Relaxed structures from a DFT study of these cases:
- tricarbonyl(trimethylenemethane)ruthenium adsorbed on a full inhibitor layer of pivalic acid (bound by tBuCOOH + NH2* → C5H9O2* + NH3; 3.4 per nm²) on amorphous Si3N4 with 4.3 NH2 and 4.3 NH per nm²
- the reaction [C5H9O2]* + Ru(tmm)(CO)3 → [C5H9O2]Ru(tmm)(CO)2* + CO (Ru(tmm)(CO)3 = tricarbonyl(trimethylenemethane)ruthenium) at a full inhibitor layer of pivalic acid (bound by tBuCOOH + NH2* → C5H9O2* + NH3; 3.4 per nm²) on amorphous Si3N4 with 4.3 NH2 and 4.3 NH per nm²
- the reaction Ru(tmm)(CO)3 → Ru(tmm)(CO)2* + CO (Ru(tmm)(CO)3 = tricarbonyl(trimethylenemethane)ruthenium) at a full inhibitor layer of pivalic acid (bound by tBuCOOH + NH2* → C5H9O2* + NH3; 3.4 per nm²) on amorphous Si3N4 with 4.3 NH2 and 4.3 NH per nm²
- the reaction N-H* + Ru(tmm)(CO)3 → N-Ru(CO)3(tmm·H)* (Ru(tmm)(CO)3 = tricarbonyl(trimethylenemethane)ruthenium) at a full inhibitor layer of pivalic acid (bound by tBuCOOH + NH2* → C5H9O2* + NH3; 3.4 per nm²) on amorphous Si3N4 with 4.3 NH2 and 4.3 NH per nm²
- tricarbonyl(trimethylenemethane)ruthenium adsorbed on a full inhibitor layer of pivalic acid (bound by tBuCOOH + NH2* → C5H9O2* + NH3; 3.4 per nm²), less one molecule per cell, on amorphous Si3N4 with 4.3 NH2 and 4.3 NH per nm²
- the reaction [C5H9O2]* + Ru(tmm)(CO)3 → [C5H9O2]Ru(tmm)(CO)2* + CO (Ru(tmm)(CO)3 = tricarbonyl(trimethylenemethane)ruthenium) at a full inhibitor layer of pivalic acid (bound by tBuCOOH + NH2* → C5H9O2* + NH3; 3.4 per nm²), less one molecule per cell, on amorphous Si3N4 with 4.3 NH2 and 4.3 NH per nm²
- the reaction N-H* + Ru(tmm)(CO)3 → N-Ru(CO)3(tmm·H)* (Ru(tmm)(CO)3 = tricarbonyl(trimethylenemethane)ruthenium) at a full inhibitor layer of pivalic acid (bound by tBuCOOH + NH2* → C5H9O2* + NH3; 3.4 per nm²), less one molecule per cell, on amorphous Si3N4 with 4.3 NH2 and 4.3 NH per nm²
- the reaction Ru(tmm)(CO)3 → Ru(tmm)(CO)2* + CO (Ru(tmm)(CO)3 = tricarbonyl(trimethylenemethane)ruthenium) at a full inhibitor layer of pivalic acid (bound by tBuCOOH + NH2* → C5H9O2* + NH3; 3.4 per nm²), less one molecule per cell, on amorphous Si3N4 with 4.3 NH2 and 4.3 NH per nm²

They can include metastable forms and reference structures, such as a clean host or a free molecule. Learned potentials proposed many of the starting structures, and made any amorphous part.

A slab (C15H49N43O6Si31), relaxed in r2SCAN+rVV10 with the first 39 atoms held:
144
Lattice="10.7284 0 0 0.5929 10.8538 0 0 0 27.5" pbc="T T F"
H 2.188 4.547 6
H 5.754 2.33 6.18
H 10.494 4.261 6.169
H 3.997 7.335 6.398
H 6.981 8.052 6.417
H 3.483 2.948 6.589
H 6.258 10.457 6.727
H 5.228 4.859 6.786
Si 1.007 4.577 6.898
H 1.956 8.568 7.009
H 10.335 1.802 7.178
N 3.734 6.919 7.282
Si 5.192 1.868 7.478
N 3.711 2.662 7.536
N 8.811 6.255 7.483
H 2.967 10.382 7.474
N 5.474 0.144 7.553
H 8.732 0.884 7.605
H 11.187 8.916 7.608
N 0.959 6.191 7.706
Si 7.428 7.49 7.714
N 8.138 0.096 7.828
Si 4.791 5.75 7.882
Si 2.231 7.385 7.867
N 10.335 8.554 8.019
N 1.193 3.546 8.275
Si 10.277 6.88 8.401
N 3.258 10.443 8.433
Si 10.619 2.415 8.501
N 6.178 6.616 8.522
Si 6.697 0.455 8.707
N 6.376 2.136 8.839
Si 2.889 3.427 8.774
Si 9.291 9.658 8.783
Si 8.696 4.95 8.914
N 7.897 8.588 8.904
N 9.094 3.269 8.985
N 3.942 4.813 9.137
N 2.371 7.853 9.543
Si 2.269 0.798 9.613
N 0.548 1.141 9.552
Si 3.483 9.262 9.634
Si 7.498 3.028 9.844
N 9.802 5.959 9.784
N 7.27 4.738 9.883
N 3.081 2.266 10.002
N 4.979 8.639 10.029
Si 6.638 8.917 10.034
Si 6.418 6.192 10.213
N 7.096 10.531 10.34
N 9.639 10.546 10.302
Si 3.924 5.089 10.83
N 3.431 10.564 10.805
Si 10.527 0.27 10.879
Si 1.96 7.072 11.11
N 7.033 7.585 11.084
N 5.008 6.284 11.237
N 2.3 5.344 11.303
Si 10.034 5.749 11.444
N 7.795 2.467 11.468
Si 8.421 10.355 11.497
Si 3.67 2.448 11.625
N 4.65 3.791 11.607
Si 4.699 7.934 11.633
N 0.966 9.679 11.573
N 10.522 4.117 11.825
N 11.102 7.059 11.75
N 3.033 7.994 12.143
N 4.748 1.262 12.237
N 10.501 1.359 12.254
Si 9.433 2.765 12.287
Si 1.441 4.237 12.348
N 8.953 8.87 12.325
Si 4.39 10.701 12.257
Si 10.63 8.588 12.408
H 5.025 4.058 12.513
N 8.693 5.999 12.475
Si 7.947 7.507 12.486
Si 6.454 1.78 12.573
N 2.221 2.705 12.577
N 5.282 9.264 12.618
Si 2.134 9.366 12.816
N 7.403 0.395 12.894
Si 1.29 1.374 13.185
H 8.635 5.369 13.267
N 2.946 10.823 13.299
H 5.481 9.104 13.598
H 7.902 10.684 13.726
N 0.849 8.835 13.843
N 6.203 2.818 13.892
N 9.061 3.189 13.928
O 1.257 4.849 13.93
O 7.052 7.528 13.928
H 6.908 3.454 14.229
H 5.332 2.828 14.401
H 9.876 3.574 14.393
O 3.416 5.233 14.389
H 8.723 2.42 14.497
H 0.916 8.134 14.562
O 0.756 1.591 14.758
C 2.269 5.14 14.764
C 7.73 7.413 15.089
O 8.94 7.47 15.137
H 4.932 7.554 15.335
H 5.948 5.346 15.376
C 1.592 1.518 15.817
O 2.744 1.875 15.763
H 10.421 5.156 15.933
H 2.517 7.439 16.028
H 1.586 9.8 16.042
H 7.531 5.05 16.148
H 0.737 7.247 16.097
H 5.674 8.956 16.147
H 9.747 0.448 16.155
C 1.835 5.365 16.219
C 6.588 5.599 16.224
C 5.515 7.874 16.2
H 0.51 3.638 16.34
C 6.843 7.119 16.283
C 0.491 4.71 16.53
C 1.693 6.875 16.47
H 3.144 3.776 16.945
C 0.955 0.876 17.044
C 10.157 0.957 17.029
H 9.807 1.992 17.028
H 3.862 5.389 16.96
H 3.06 10.158 16.968
C 1.972 10.252 16.957
C 2.944 4.83 17.129
H 6.085 5.28 17.139
H 4.923 7.673 17.096
H 1.704 7.056 17.548
H 10.977 4.863 17.585
H 8.536 6.927 17.627
C 7.595 7.474 17.564
H 7.823 8.541 17.603
H 1.563 9.711 17.814
H 9.764 0.472 17.926
H 2.645 4.96 18.172
C 1.527 1.503 18.314
H 2.617 1.474 18.304
H 1.215 2.544 18.42
H 6.98 7.22 18.429
H 1.169 0.95 19.185

A slab (C22H55N43O9RuSi31), relaxed in r2SCAN+rVV10 with the first 39 atoms held:
161
Lattice="10.7284 0 0 0.5929 10.8538 0 0 0 30" pbc="T T F"
H 2.188 4.547 6
H 5.754 2.33 6.18
H 10.494 4.261 6.169
H 3.997 7.335 6.398
H 6.981 8.052 6.418
H 3.483 2.948 6.589
H 6.258 10.457 6.727
H 5.228 4.859 6.786
Si 1.007 4.577 6.898
H 1.956 8.568 7.009
H 10.335 1.802 7.178
N 3.734 6.919 7.282
Si 5.192 1.868 7.478
N 3.711 2.662 7.536
N 8.811 6.255 7.483
H 2.967 10.382 7.474
N 5.474 0.144 7.553
H 8.732 0.884 7.606
H 11.187 8.916 7.608
N 0.959 6.191 7.706
Si 7.428 7.49 7.714
N 8.138 0.096 7.828
Si 4.791 5.75 7.882
Si 2.231 7.385 7.867
N 10.335 8.554 8.019
N 1.193 3.546 8.275
Si 10.277 6.88 8.401
N 3.258 10.443 8.433
Si 10.619 2.415 8.501
N 6.178 6.616 8.522
Si 6.697 0.455 8.707
N 6.376 2.136 8.839
Si 2.889 3.427 8.774
Si 9.291 9.658 8.783
Si 8.696 4.95 8.914
N 7.897 8.588 8.904
N 9.094 3.269 8.985
N 3.942 4.813 9.137
N 2.371 7.853 9.543
Si 2.278 0.804 9.617
N 0.556 1.152 9.559
Si 3.48 9.262 9.637
Si 7.494 3.03 9.845
N 9.794 5.967 9.782
N 7.268 4.739 9.882
N 3.091 2.278 10.016
N 4.976 8.635 10.017
Si 6.63 8.919 10.025
Si 6.418 6.195 10.215
N 7.091 10.532 10.323
N 9.643 10.56 10.29
Si 3.92 5.088 10.829
N 3.449 10.573 10.805
Si 10.529 0.277 10.88
Si 1.965 7.074 11.111
N 7.01 7.596 11.095
N 5.004 6.281 11.233
N 2.302 5.344 11.313
Si 10.03 5.76 11.44
N 7.774 2.482 11.483
N 0.979 9.683 11.55
Si 8.422 10.342 11.469
Si 4.715 7.938 11.627
Si 3.64 2.457 11.656
N 4.628 3.808 11.687
N 11.105 7.062 11.74
N 10.522 4.125 11.796
N 3.044 8 12.136
N 4.739 1.284 12.265
N 10.477 1.36 12.261
Si 9.436 2.783 12.286
N 8.96 8.866 12.289
Si 4.387 10.709 12.265
Si 1.427 4.241 12.355
Si 10.637 8.594 12.391
N 8.685 6.009 12.467
Si 7.943 7.52 12.493
Si 6.458 1.753 12.567
N 2.185 2.698 12.596
H 4.803 4.174 12.619
N 5.282 9.278 12.61
Si 2.138 9.37 12.809
N 7.373 0.361 12.853
Si 1.252 1.364 13.221
H 8.645 5.381 13.263
N 2.942 10.832 13.301
H 5.553 9.128 13.574
H 7.811 10.629 13.659
N 0.85 8.848 13.812
N 9.092 3.27 13.902
O 1.226 4.86 13.929
O 7.046 7.571 13.931
N 6.342 2.676 14.08
H 6.949 3.493 14.07
H 5.394 2.974 14.297
H 9.892 3.725 14.33
H 8.769 2.554 14.549
O 3.387 5.077 14.476
H 0.887 8.216 14.591
O 0.696 1.489 14.805
C 2.22 5.083 14.808
H 5.805 5.429 14.984
C 7.727 7.345 15.085
O 8.935 7.392 15.119
H 4.348 0.732 15.216
H 7.412 4.879 15.548
H 5.012 7.768 15.48
O 9.451 10.23 15.521
C 8.182 0.309 15.582
O 2.623 2.202 15.658
C 1.598 1.584 15.817
C 6.507 5.429 15.818
H 5.916 10.122 15.75
C 5.11 0.32 15.866
H 10.317 5.208 15.911
H 2.424 7.45 15.945
H 0.638 7.246 15.961
H 1.05 9.974 15.971
Ru 6.912 1.606 16.071
C 1.731 5.387 16.23
C 6.856 6.868 16.231
H 2.785 9.892 16.33
H 0.375 3.681 16.353
C 1.584 6.908 16.384
C 5.557 7.646 16.419
C 0.373 4.757 16.521
H 4.414 2.809 16.579
H 6.043 4.909 16.657
C 1.808 10.196 16.717
H 9.867 1.348 16.779
H 5.732 8.621 16.872
C 7.967 2.859 16.982
H 3.762 5.289 16.986
C 1.222 0.83 17.088
C 5.315 0.927 17.146
H 4.912 7.09 17.102
C 5.164 2.346 17.198
H 2.828 3.82 17.248
C 2.775 4.903 17.235
H 8.556 6.244 17.432
H 1.552 7.149 17.449
C 7.673 6.874 17.52
C 10.579 1.265 17.59
H 10.84 4.926 17.568
H 1.602 9.617 17.62
O 8.464 3.585 17.731
H 8.002 7.886 17.766
H 7.342 10.263 17.783
C 6.474 0.456 17.858
H 3.198 0.616 17.966
H 10.637 2.228 18.097
H 5.414 2.851 18.125
C 2.235 1.059 18.201
H 2.5 5.252 18.233
H 10.199 0.528 18.301
H 7.061 6.497 18.341
H 2.386 2.118 18.409
H 6.74 0.938 18.792
H 1.854 0.586 19.11
O 8.404 9.712 22.803
C 8.863 9.794 23.828

A slab (C21H55N43O8RuSi31), relaxed in r2SCAN+rVV10 with the first 39 atoms held:
159
Lattice="10.7284 0 0 0.5929 10.8538 0 0 0 30" pbc="T T F"
H 2.188 4.547 6
H 5.754 2.33 6.18
H 10.494 4.261 6.169
H 3.997 7.335 6.398
H 6.981 8.052 6.417
H 3.483 2.948 6.589
H 6.258 10.457 6.727
H 5.228 4.859 6.786
Si 1.007 4.577 6.898
H 1.956 8.568 7.009
H 10.335 1.802 7.178
N 3.734 6.919 7.282
Si 5.192 1.868 7.478
N 3.711 2.662 7.536
N 8.811 6.255 7.483
H 2.967 10.382 7.474
N 5.474 0.144 7.553
H 8.732 0.884 7.606
H 11.187 8.916 7.608
N 0.959 6.191 7.706
Si 7.428 7.49 7.714
N 8.138 0.096 7.828
Si 4.791 5.75 7.882
Si 2.231 7.385 7.867
N 10.335 8.554 8.019
N 1.193 3.546 8.275
Si 10.277 6.88 8.401
N 3.258 10.443 8.433
Si 10.619 2.415 8.501
N 6.178 6.616 8.522
Si 6.697 0.455 8.707
N 6.376 2.136 8.839
Si 2.889 3.427 8.774
Si 9.291 9.658 8.783
Si 8.696 4.95 8.914
N 7.897 8.588 8.904
N 9.094 3.269 8.985
N 3.942 4.813 9.137
N 2.371 7.853 9.543
Si 2.277 0.804 9.617
N 0.556 1.152 9.56
Si 3.48 9.262 9.637
Si 7.494 3.03 9.845
N 9.793 5.967 9.782
N 7.268 4.739 9.883
N 3.091 2.278 10.015
N 4.976 8.635 10.017
Si 6.63 8.919 10.025
Si 6.418 6.195 10.215
N 7.091 10.532 10.323
N 9.643 10.56 10.29
Si 3.92 5.088 10.829
N 3.448 10.573 10.805
Si 10.529 0.277 10.881
Si 1.965 7.074 11.11
N 7.011 7.596 11.095
N 5.004 6.281 11.233
N 2.302 5.344 11.312
Si 10.03 5.76 11.44
N 7.773 2.482 11.484
Si 8.422 10.342 11.469
Si 4.715 7.938 11.627
N 0.979 9.683 11.552
Si 3.64 2.456 11.656
N 4.628 3.808 11.687
N 11.105 7.062 11.739
N 10.521 4.125 11.795
N 3.044 8 12.136
N 4.739 1.284 12.266
N 10.476 1.36 12.263
Si 9.435 2.784 12.286
N 8.96 8.866 12.29
Si 4.386 10.708 12.265
Si 1.426 4.241 12.352
Si 10.637 8.593 12.392
N 8.686 6.01 12.469
Si 7.943 7.521 12.494
Si 6.457 1.753 12.568
N 2.185 2.698 12.595
H 4.8 4.173 12.62
N 5.282 9.278 12.611
Si 2.138 9.369 12.809
N 7.371 0.36 12.853
Si 1.252 1.365 13.221
H 8.642 5.379 13.262
N 2.942 10.831 13.301
H 5.551 9.127 13.574
H 7.806 10.627 13.657
N 0.852 8.844 13.813
N 9.09 3.276 13.901
O 1.226 4.86 13.927
O 7.044 7.571 13.931
N 6.339 2.675 14.082
H 6.94 3.497 14.071
H 5.389 2.966 14.3
H 9.892 3.73 14.328
H 8.766 2.562 14.549
O 3.388 5.082 14.468
H 0.889 8.209 14.59
O 0.701 1.494 14.807
C 2.222 5.086 14.803
H 5.807 5.428 14.975
C 7.723 7.35 15.088
O 8.931 7.405 15.126
H 4.363 0.705 15.232
H 7.416 4.882 15.538
H 5.005 7.762 15.479
O 9.476 10.252 15.493
C 8.202 0.326 15.565
O 2.642 2.182 15.648
C 1.609 1.579 15.814
C 6.509 5.426 15.81
H 5.957 10.106 15.752
C 5.136 0.301 15.874
H 10.322 5.22 15.909
H 2.439 7.448 15.944
H 0.652 7.255 15.98
H 1.052 9.977 15.971
Ru 6.923 1.608 16.071
C 1.737 5.387 16.227
C 6.851 6.865 16.23
H 0.372 3.687 16.343
H 2.787 9.888 16.335
C 1.601 6.909 16.39
C 5.548 7.637 16.418
C 0.376 4.762 16.516
H 4.413 2.776 16.604
H 6.046 4.9 16.646
C 1.81 10.196 16.718
H 9.877 1.361 16.782
H 5.716 8.61 16.877
C 7.972 2.866 16.981
H 3.768 5.272 16.981
C 1.23 0.832 17.087
H 4.904 7.073 17.096
C 5.344 0.904 17.156
C 5.174 2.322 17.215
H 2.827 3.805 17.229
C 2.779 4.889 17.227
H 8.552 6.245 17.431
C 7.665 6.869 17.521
H 1.582 7.145 17.456
C 10.59 1.274 17.591
H 10.845 4.927 17.564
H 1.599 9.62 17.622
O 8.469 3.592 17.731
H 7.985 7.881 17.775
H 7.394 10.257 17.775
C 6.513 0.445 17.857
H 3.207 0.608 17.961
H 10.654 2.237 18.098
H 5.425 2.825 18.143
C 2.247 1.055 18.199
H 2.507 5.23 18.228
H 10.207 0.54 18.303
H 7.053 6.481 18.338
H 2.402 2.114 18.407
H 6.78 0.927 18.791
H 1.865 0.585 19.108

A slab (C22H55N43O9RuSi31), relaxed in r2SCAN+rVV10 with the first 39 atoms held:
161
Lattice="10.7284 0 0 0.5929 10.8538 0 0 0 30" pbc="T T F"
H 2.188 4.547 6
H 5.754 2.33 6.18
H 10.494 4.261 6.169
H 3.997 7.335 6.398
H 6.981 8.052 6.417
H 3.483 2.948 6.589
H 6.258 10.457 6.727
H 5.228 4.859 6.786
Si 1.007 4.577 6.898
H 1.956 8.568 7.009
H 10.335 1.802 7.178
N 3.734 6.919 7.282
Si 5.192 1.868 7.478
N 3.711 2.662 7.536
N 8.811 6.255 7.483
H 2.967 10.382 7.474
N 5.474 0.144 7.553
H 8.732 0.884 7.606
H 11.187 8.916 7.608
N 0.959 6.191 7.706
Si 7.428 7.49 7.714
N 8.138 0.096 7.828
Si 4.791 5.75 7.882
Si 2.231 7.385 7.867
N 10.335 8.554 8.019
N 1.193 3.546 8.275
Si 10.277 6.88 8.401
N 3.258 10.443 8.433
Si 10.619 2.415 8.501
N 6.178 6.616 8.522
Si 6.697 0.455 8.707
N 6.376 2.136 8.839
Si 2.889 3.427 8.774
Si 9.291 9.658 8.783
Si 8.696 4.95 8.914
N 7.897 8.588 8.904
N 9.094 3.269 8.985
N 3.942 4.813 9.137
N 2.371 7.853 9.543
Si 2.267 0.795 9.619
N 0.546 1.157 9.573
Si 3.487 9.258 9.632
N 9.807 5.96 9.777
Si 7.488 3.028 9.863
N 7.272 4.743 9.888
N 3.093 2.262 9.993
N 4.978 8.623 10.024
Si 6.634 8.91 10.038
Si 6.419 6.195 10.222
N 7.088 10.523 10.32
N 9.636 10.557 10.305
Si 3.933 5.091 10.826
N 3.426 10.554 10.808
Si 10.51 0.306 10.901
Si 1.969 7.08 11.098
N 7.032 7.587 11.123
N 5.007 6.289 11.245
N 2.306 5.355 11.272
Si 10.06 5.749 11.429
N 7.77 2.488 11.501
Si 8.406 10.35 11.474
Si 3.679 2.449 11.611
N 4.67 3.795 11.625
Si 4.695 7.941 11.644
N 0.958 9.706 11.563
N 11.111 7.074 11.735
N 10.555 4.118 11.799
N 3.021 8.013 12.139
N 4.738 1.26 12.212
N 10.477 1.391 12.298
Si 9.406 2.811 12.302
Si 1.461 4.243 12.316
N 8.951 8.861 12.334
Si 4.379 10.708 12.261
Si 10.632 8.602 12.382
N 2.227 2.716 12.545
N 8.732 5.984 12.467
Si 7.979 7.477 12.516
H 4.918 4.133 12.551
N 5.252 9.269 12.624
Si 6.438 1.75 12.653
Si 2.125 9.4 12.801
N 7.359 0.347 12.861
Si 1.287 1.419 13.19
H 8.679 5.305 13.228
N 2.327 0.004 13.298
H 5.745 9.236 13.511
H 7.715 10.551 13.601
N 0.829 8.873 13.829
N 8.966 3.345 13.867
O 1.375 4.941 13.885
O 3.577 5.298 14.005
N 6.248 2.567 14.145
H 5.305 2.936 14.216
H 8.009 3.173 14.188
O 7.425 7.339 14.151
C 2.47 5.407 14.489
H 9.663 3.251 14.593
H 0.918 8.218 14.584
O 0.846 1.755 14.783
O 7.049 9.392 14.884
H 6.741 4.982 14.961
O 9.147 0.365 15.092
H 2.788 8.132 15.091
C 7.419 8.256 15.107
H 5.04 4.588 15.247
H 10.928 6.706 15.18
C 8.16 0.858 15.372
O 2.838 2.413 15.586
C 5.98 4.837 15.721
H 4.115 7.151 15.668
O 4.821 10.707 15.707
C 5.149 0.522 15.784
C 1.761 1.897 15.767
H 8.756 6.041 15.809
C 2.224 6.122 15.822
C 3.07 7.403 15.846
Ru 6.614 1.712 16.134
C 0.738 6.351 16.058
H 9.854 8.807 16.077
H 0.923 10.495 16.127
H 5.816 5.796 16.221
H 10.99 5.409 16.335
H 8.477 3.959 16.367
C 7.9 7.912 16.524
H 9.964 1.983 16.75
C 8.382 6.487 16.729
H 2.551 10.179 16.721
C 6.368 3.843 16.761
H 2.982 7.876 16.827
C 9.062 8.87 16.824
H 0.598 7.056 16.88
H 8.714 9.893 16.859
C 1.617 10.698 16.938
C 7.721 3.482 16.974
H 2.28 4.271 16.976
H 3.797 5.176 16.994
C 2.716 5.267 16.996
C 1.284 1.348 17.11
H 4.337 3.224 17.081
H 7.589 5.867 17.116
H 5.899 7.57 17.346
C 5.357 3.103 17.408
H 6.422 9.256 17.4
C 10.728 2.077 17.515
H 9.181 6.469 17.468
C 6.758 8.226 17.502
H 0.187 3.141 17.689
C 6.946 0.952 17.812
H 9.477 8.618 17.801
H 3.286 1.074 17.912
H 2.42 5.76 17.925
H 1.206 10.297 17.87
H 8.057 3.175 17.957
C 2.346 1.552 18.186
H 10.341 1.648 18.443
H 2.541 2.609 18.371
H 5.488 2.759 18.427
H 7.117 8.078 18.523
O 7.14 0.508 18.853
H 1.994 1.107 19.119

A slab (C15H49N43O6Si31), relaxed in r2SCAN+rVV10 with the first 39 atoms held:
144
Lattice="10.7284 0 0 0.5929 10.8538 0 0 0 27.5" pbc="T T F"
H 2.188 4.547 6
H 5.754 2.33 6.18
H 10.494 4.261 6.169
H 3.997 7.335 6.398
H 6.981 8.052 6.417
H 3.483 2.948 6.589
H 6.258 10.457 6.727
H 5.228 4.859 6.786
Si 1.007 4.577 6.898
H 1.956 8.568 7.009
H 10.335 1.802 7.178
N 3.734 6.919 7.282
Si 5.192 1.868 7.478
N 3.711 2.662 7.536
N 8.811 6.255 7.483
H 2.967 10.382 7.474
N 5.474 0.144 7.553
H 8.732 0.884 7.605
H 11.187 8.916 7.608
N 0.959 6.191 7.706
Si 7.428 7.49 7.714
N 8.138 0.096 7.828
Si 4.791 5.75 7.882
Si 2.231 7.385 7.867
N 10.335 8.554 8.019
N 1.193 3.546 8.275
Si 10.277 6.88 8.401
N 3.258 10.443 8.433
Si 10.619 2.415 8.501
N 6.178 6.616 8.522
Si 6.697 0.455 8.707
N 6.376 2.136 8.839
Si 2.889 3.427 8.774
Si 9.291 9.658 8.783
Si 8.696 4.95 8.914
N 7.897 8.588 8.904
N 9.094 3.269 8.985
N 3.942 4.813 9.137
N 2.371 7.853 9.543
Si 2.264 0.796 9.614
N 0.541 1.138 9.553
Si 3.486 9.261 9.634
Si 7.496 3.028 9.848
N 9.806 5.953 9.785
N 7.275 4.741 9.893
N 3.077 2.263 10
N 4.978 8.629 10.02
Si 6.634 8.92 10.032
Si 6.416 6.195 10.211
N 7.095 10.532 10.338
N 9.636 10.532 10.314
Si 3.93 5.089 10.83
N 3.425 10.561 10.807
Si 10.519 0.276 10.885
Si 1.969 7.073 11.101
N 7.037 7.585 11.079
N 5.011 6.286 11.241
N 2.304 5.346 11.296
Si 10.047 5.752 11.447
N 7.799 2.473 11.474
Si 8.412 10.359 11.511
Si 3.671 2.447 11.621
N 4.656 3.786 11.595
Si 4.707 7.938 11.639
N 0.957 9.693 11.597
N 11.108 7.068 11.73
N 10.534 4.128 11.853
N 3.034 7.997 12.14
N 4.742 1.263 12.242
N 10.496 1.368 12.254
Si 9.432 2.77 12.294
Si 4.38 10.704 12.261
Si 1.46 4.242 12.354
Si 10.631 8.583 12.402
N 8.947 8.867 12.362
H 5.014 4.051 12.509
N 8.744 6.035 12.517
Si 7.935 7.507 12.489
Si 6.451 1.783 12.579
N 2.222 2.702 12.575
N 5.269 9.276 12.604
Si 2.132 9.36 12.823
N 7.388 0.395 12.902
Si 1.287 1.378 13.185
H 8.531 5.314 13.196
N 2.929 10.823 13.302
H 5.741 9.261 13.5
H 7.809 10.664 13.714
N 6.192 2.837 13.882
N 9.045 3.207 13.927
O 1.371 4.878 13.941
O 7.057 7.415 13.916
N 0.854 8.776 13.852
H 6.881 3.49 14.216
O 3.585 5.083 14.246
H 5.326 2.831 14.4
H 9.863 3.561 14.411
H 8.658 2.458 14.491
H 1 7.987 14.462
C 2.463 5.089 14.7
O 0.737 1.611 14.752
C 7.073 8.117 15.053
O 6.981 9.327 15.071
H 7.856 5.401 15.41
H 6.104 5.582 15.555
C 1.549 1.511 15.828
O 2.717 1.81 15.79
H 3.011 7.366 15.839
H 10.73 5.3 16.028
C 7.057 5.79 16.045
H 9.396 7.299 16.023
H 1.313 9.851 16.036
H 1.258 7.358 16.138
H 9.611 0.693 16.157
C 2.17 5.369 16.178
C 7.233 7.283 16.313
C 2.206 6.891 16.403
H 0.739 3.758 16.462
C 0.804 4.836 16.602
H 3.366 3.666 16.837
H 4.247 5.197 16.776
C 8.668 7.574 16.791
C 0.853 0.922 17.05
C 10.07 1.155 17.031
H 9.824 2.219 17.031
C 3.289 4.737 17.014
H 7.086 5.244 16.991
H 5.201 7.554 17.038
H 8.795 8.633 17.019
H 2.797 10.065 16.989
C 1.724 10.264 16.959
C 6.223 7.769 17.356
H 2.369 7.094 17.464
H 6.312 8.843 17.512
H 0.637 5.053 17.66
H 8.881 6.985 17.686
H 1.25 9.763 17.809
H 9.63 0.711 17.927
H 3.08 4.907 18.073
H 2.562 1.345 18.317
C 1.481 1.485 18.323
H 6.398 7.255 18.303
H 1.277 2.552 18.431
H 1.065 0.97 19.192
